Relaxed structures from a DFT study of the etch step (*Ge)2GeCl2 + HCl(g) → (*Ge)GeCl3 + *GeH (HCl breaking the Ge-Ge back bond; once the site has reacted with 1 Cl2) on Ge(100)-(2×1), with one Cl on each dimer atom

They can include metastable forms and reference structures, such as a clean host or a free molecule. Learned potentials proposed many of the starting structures, and made any amorphous part.

A slab (Cl11Ge56H17), relaxed in r2SCAN+rVV10 with the first 32 atoms held:
84
Lattice="11.3135 0 0 0 11.3135 0 0 0 27.5" pbc="T T F"
H 3.676 0.848 6.005
H 9.331 0.846 6
H 4.809 1.98 6.005
H 10.467 1.982 6
H 0.846 3.674 6
H 6.505 3.676 6.005
H 1.982 4.811 6
H 7.637 4.809 6.005
H 3.674 6.503 6
H 9.333 6.505 6.005
H 4.811 7.639 6
H 10.465 7.637 6.005
H 0.848 9.333 6.005
H 6.503 9.331 6
H 1.98 10.465 6.005
H 7.639 10.467 6
Ge 2.828 0 6.937
Ge 8.485 0 6.937
Ge 0 2.828 6.937
Ge 5.657 2.828 6.937
Ge 2.828 5.657 6.937
Ge 8.485 5.657 6.937
Ge 0 8.485 6.937
Ge 5.657 8.485 6.937
Ge 1.414 1.414 8.351
Ge 7.071 1.414 8.351
Ge 4.243 4.243 8.351
Ge 9.899 4.243 8.351
Ge 1.414 7.071 8.351
Ge 7.071 7.071 8.351
Ge 4.243 9.899 8.351
Ge 9.899 9.899 8.351
Ge 5.657 0.012 9.741
Ge 8.481 8.477 9.739
Ge 11.296 0.021 9.756
Ge 2.803 2.849 9.78
Ge 8.51 2.813 9.755
Ge 0.031 5.632 9.774
Ge 5.63 5.67 9.757
Ge 2.846 8.464 9.755
Ge 4.239 1.424 11.135
Ge 7.069 4.238 11.092
Ge 9.911 7.064 11.115
Ge 1.417 9.902 11.088
Ge 7.066 9.899 11.138
Ge 9.917 1.437 11.24
Ge 4.222 7.05 11.24
Ge 1.415 4.241 11.297
Ge 2.78 0.022 12.49
Ge 5.725 2.798 12.507
Ge 8.432 5.685 12.476
Ge 0.048 8.462 12.477
Ge 5.608 8.568 12.584
Ge 8.525 11.232 12.579
Ge 11.255 2.872 12.773
Ge 2.885 5.613 12.773
Ge 7.008 1.249 13.917
Ge 7.15 7.225 13.876
Ge 4.108 9.917 13.984
Ge 10.029 9.88 13.962
Ge 1.482 1.413 14.066
Ge 4.447 4.139 14.101
Ge 9.686 4.349 14.087
Ge 1.337 7.072 14.058
Ge 9.011 8.095 15.231
Ge 5.119 0.395 15.256
Ge 3.424 2.269 15.324
Ge 5.934 5.744 15.328
Ge 10.703 6.221 15.311
Ge 2.244 8.987 15.279
Ge 0.555 10.815 15.28
Ge 8.224 2.754 15.357
Cl 4.423 6.735 16.474
Cl 9.781 1.939 16.575
Cl 6.572 2.815 16.834
Cl 7.554 5.67 16.836
Cl 8.531 8.897 17.165
Cl 5.537 10.92 17.21
Cl 2.904 2.784 17.341
Cl 11.224 5.727 17.339
Cl 2.465 8.732 17.423
Cl 0.277 11.042 17.404
H 2.398 6.415 18.728
Cl 2.718 5.694 19.74

A slab (Cl11Ge56H17), relaxed in r2SCAN+rVV10 with the first 32 atoms held:
84
Lattice="11.3135 0 0 0 11.3135 0 0 0 27.5" pbc="T T F"
H 3.676 0.848 6.005
H 9.331 0.846 6
H 4.809 1.98 6.005
H 10.467 1.982 6
H 0.846 3.674 6
H 6.505 3.676 6.005
H 1.982 4.811 6
H 7.637 4.809 6.005
H 3.674 6.503 6
H 9.333 6.505 6.005
H 4.811 7.639 6
H 10.465 7.637 6.005
H 0.848 9.333 6.005
H 6.503 9.331 6
H 1.98 10.465 6.005
H 7.639 10.467 6
Ge 2.828 0 6.937
Ge 8.485 0 6.937
Ge 0 2.828 6.937
Ge 5.657 2.828 6.937
Ge 2.828 5.657 6.937
Ge 8.485 5.657 6.937
Ge 0 8.485 6.937
Ge 5.657 8.485 6.937
Ge 1.414 1.414 8.351
Ge 7.071 1.414 8.351
Ge 4.243 4.243 8.351
Ge 9.899 4.243 8.351
Ge 1.414 7.071 8.351
Ge 7.071 7.071 8.351
Ge 4.243 9.899 8.351
Ge 9.899 9.899 8.351
Ge 5.658 0.01 9.74
Ge 8.483 8.476 9.74
Ge 11.296 0.021 9.756
Ge 8.51 2.814 9.756
Ge 2.802 2.851 9.778
Ge 0.028 5.633 9.777
Ge 5.631 5.671 9.758
Ge 2.846 8.464 9.755
Ge 4.236 1.422 11.128
Ge 7.069 4.24 11.094
Ge 9.907 7.063 11.123
Ge 1.414 9.898 11.088
Ge 7.07 9.899 11.136
Ge 9.918 1.437 11.24
Ge 4.222 7.049 11.24
Ge 1.415 4.243 11.297
Ge 2.779 0.023 12.485
Ge 5.721 2.794 12.499
Ge 8.422 5.688 12.488
Ge 0.05 8.459 12.482
Ge 5.61 8.569 12.58
Ge 8.529 11.231 12.578
Ge 11.255 2.875 12.773
Ge 2.884 5.615 12.775
Ge 7.011 1.252 13.908
Ge 7.139 7.232 13.893
Ge 4.11 9.919 13.974
Ge 10.031 9.88 13.966
Ge 1.48 1.409 14.063
Ge 4.455 4.143 14.094
Ge 9.691 4.355 14.091
Ge 1.343 7.076 14.067
Ge 5.129 0.391 15.247
Ge 9.012 8.096 15.237
Ge 3.433 2.263 15.301
Ge 8.23 2.755 15.347
Ge 5.925 5.742 15.345
Ge 10.708 6.225 15.319
Ge 2.261 8.989 15.286
Ge 0.563 10.808 15.282
Cl 4.374 6.626 16.521
Cl 9.78 1.908 16.552
Cl 6.585 2.815 16.834
Cl 7.561 5.673 16.831
Cl 8.538 8.896 17.173
Cl 5.553 10.929 17.205
Cl 2.869 2.727 17.34
Cl 11.222 5.742 17.348
Cl 2.524 8.758 17.413
Cl 0.279 11.029 17.408
H 4.337 4.118 18.815
Cl 5.021 4.726 19.716

A slab (Cl11Ge56H17), relaxed in r2SCAN+rVV10 with the first 32 atoms held:
84
Lattice="11.3135 0 0 0 11.3135 0 0 0 27.5" pbc="T T F"
H 3.676 0.848 6.005
H 9.331 0.846 6
H 4.809 1.98 6.005
H 10.467 1.982 6
H 0.846 3.674 6
H 6.505 3.676 6.005
H 1.982 4.811 6
H 7.637 4.809 6.005
H 3.674 6.503 6
H 9.333 6.505 6.005
H 4.811 7.639 6
H 10.465 7.637 6.005
H 0.848 9.333 6.005
H 6.503 9.331 6
H 1.98 10.465 6.005
H 7.639 10.467 6
Ge 2.828 0 6.937
Ge 8.485 0 6.937
Ge 0 2.828 6.937
Ge 5.657 2.828 6.937
Ge 2.828 5.657 6.937
Ge 8.485 5.657 6.937
Ge 0 8.485 6.937
Ge 5.657 8.485 6.937
Ge 1.414 1.414 8.351
Ge 7.071 1.414 8.351
Ge 4.243 4.243 8.351
Ge 9.899 4.243 8.351
Ge 1.414 7.071 8.351
Ge 7.071 7.071 8.351
Ge 4.243 9.899 8.351
Ge 9.899 9.899 8.351
Ge 2.808 2.841 9.746
Ge 11.306 0.017 9.758
Ge 8.508 2.824 9.759
Ge 5.635 5.695 9.763
Ge 11.287 5.658 9.771
Ge 2.868 8.468 9.755
Ge 8.471 8.476 9.757
Ge 5.684 11.275 9.751
Ge 4.237 1.384 11.068
Ge 7.068 4.263 11.098
Ge 1.443 9.9 11.087
Ge 9.901 1.417 11.226
Ge 1.388 4.248 11.187
Ge 9.846 7.066 11.183
Ge 7.067 9.842 11.224
Ge 4.265 7.101 11.268
Ge 5.652 2.813 12.397
Ge 0.035 8.495 12.464
Ge 2.858 11.299 12.489
Ge 8.396 5.642 12.617
Ge 2.796 5.656 12.605
Ge 8.503 11.251 12.615
Ge 0.01 2.84 12.666
Ge 5.674 8.509 12.799
Ge 4.305 4.223 13.842
Ge 6.984 1.378 13.852
Ge 1.534 1.419 13.972
Ge 9.889 4.327 14.022
Ge 1.394 7.128 13.983
Ge 10.069 9.93 13.978
Ge 4.206 10.001 14.119
Ge 7.185 7.122 14.241
H 5.366 5.167 14.402
Ge 3.379 2.436 15.211
Ge 8.359 2.828 15.184
Ge 5.129 0.655 15.282
Ge 10.858 6.196 15.283
Ge 9.211 8.098 15.293
Ge 2.29 9.006 15.265
Ge 0.632 10.869 15.264
Cl 6.793 3.749 16.375
Ge 6.138 6.75 16.49
Cl 9.456 1.657 16.598
Cl 4.229 5.82 16.835
Cl 5.765 8.861 16.791
Cl 2.746 2.868 17.216
Cl 0.028 5.59 17.286
Cl 9.201 8.908 17.289
Cl 5.662 0.574 17.366
Cl 2.423 8.525 17.351
Cl 0.565 11.274 17.379
Cl 7.344 6.29 18.199

A slab (Cl11Ge56H17), relaxed in r2SCAN+rVV10 with the first 32 atoms held:
84
Lattice="11.3135 0 0 0 11.3135 0 0 0 27.5" pbc="T T F"
H 3.676 0.848 6.005
H 9.331 0.846 6
H 4.809 1.98 6.005
H 10.467 1.982 6
H 0.846 3.674 6
H 6.505 3.676 6.005
H 1.982 4.81 6
H 7.637 4.809 6.005
H 3.674 6.503 6
H 9.333 6.505 6.005
H 4.81 7.639 6
H 10.465 7.637 6.005
H 0.848 9.333 6.005
H 6.503 9.331 6
H 1.98 10.465 6.005
H 7.639 10.467 6
Ge 2.828 0 6.937
Ge 8.485 0 6.937
Ge 0 2.828 6.937
Ge 5.657 2.828 6.937
Ge 2.828 5.657 6.937
Ge 8.485 5.657 6.937
Ge 0 8.485 6.937
Ge 5.657 8.485 6.937
Ge 1.414 1.414 8.351
Ge 7.071 1.414 8.351
Ge 4.243 4.243 8.351
Ge 9.899 4.243 8.351
Ge 1.414 7.071 8.351
Ge 7.071 7.071 8.351
Ge 4.243 9.899 8.351
Ge 9.899 9.899 8.351
Ge 2.809 2.84 9.747
Ge 11.306 0.017 9.758
Ge 8.508 2.825 9.759
Ge 5.635 5.695 9.764
Ge 11.287 5.658 9.77
Ge 2.869 8.468 9.755
Ge 8.47 8.476 9.756
Ge 5.683 11.276 9.752
Ge 4.239 1.387 11.071
Ge 7.069 4.265 11.099
Ge 1.445 9.901 11.085
Ge 9.9 1.417 11.225
Ge 1.386 4.246 11.186
Ge 9.846 7.066 11.183
Ge 7.067 9.841 11.223
Ge 4.264 7.1 11.268
Ge 5.655 2.816 12.402
Ge 0.036 8.496 12.46
Ge 2.86 11.3 12.488
Ge 8.398 5.643 12.618
Ge 2.794 5.654 12.603
Ge 8.502 11.25 12.612
Ge 0.008 2.841 12.667
Ge 5.675 8.508 12.798
Ge 4.303 4.225 13.845
Ge 6.986 1.376 13.854
Ge 1.533 1.417 13.971
Ge 9.889 4.329 14.026
Ge 1.393 7.127 13.979
Ge 10.07 9.929 13.973
Ge 4.207 10.001 14.118
Ge 7.184 7.122 14.24
H 5.352 5.178 14.413
Ge 3.376 2.435 15.21
Ge 8.361 2.826 15.186
Ge 5.128 0.655 15.283
Ge 10.858 6.2 15.285
Ge 9.211 8.103 15.292
Ge 2.291 9.005 15.26
Ge 0.633 10.868 15.262
Cl 6.781 3.735 16.367
Ge 6.152 6.745 16.493
Cl 9.46 1.662 16.605
Cl 5.771 8.851 16.805
Cl 4.257 5.807 16.877
Cl 2.742 2.87 17.215
Cl 0.033 5.598 17.287
Cl 2.426 8.515 17.344
Cl 9.207 8.936 17.279
Cl 5.654 0.566 17.369
Cl 0.574 11.273 17.376
Cl 7.41 6.282 18.164
